Relaxed crystal structures

V2C (Pbcn), relaxed in r2SCAN:
{"group": "Pbcn", "cell": {"a": 4.514, "b": 5.737, "c": 5.004}, "sites": [["V", "8d", 0.2429, 0.117, 0.0758], ["C", "4c", 0, 0.3745, 0.25]]}

V5C4 (C2/m), relaxed in r2SCAN:
{"group": "C2/m", "cell": {"a": 9.68, "b": 2.929, "c": 7.178, "beta": 120.28}, "sites": [["V", "4i", 0.3912, 0, 0.6126], ["V", "2a", 0, 0, 0], ["V", "4i", 0.2065, 0, 0.8093], ["C", "4i", 0.2036, 0, 0.3044], ["C", "4i", 0.3994, 0, 0.1024]]}

TaV (P63/mmc), relaxed in r2SCAN:
{"group": "P6_3/mmc", "cell": {"a": 5.14, "c": 8.267}, "sites": [["Ta", "2a", 0, 0, 0], ["Ta", "4f", "1/3", "2/3", 0.0633], ["V", "6h", 0.8259, 0.6518, 0.25]]}
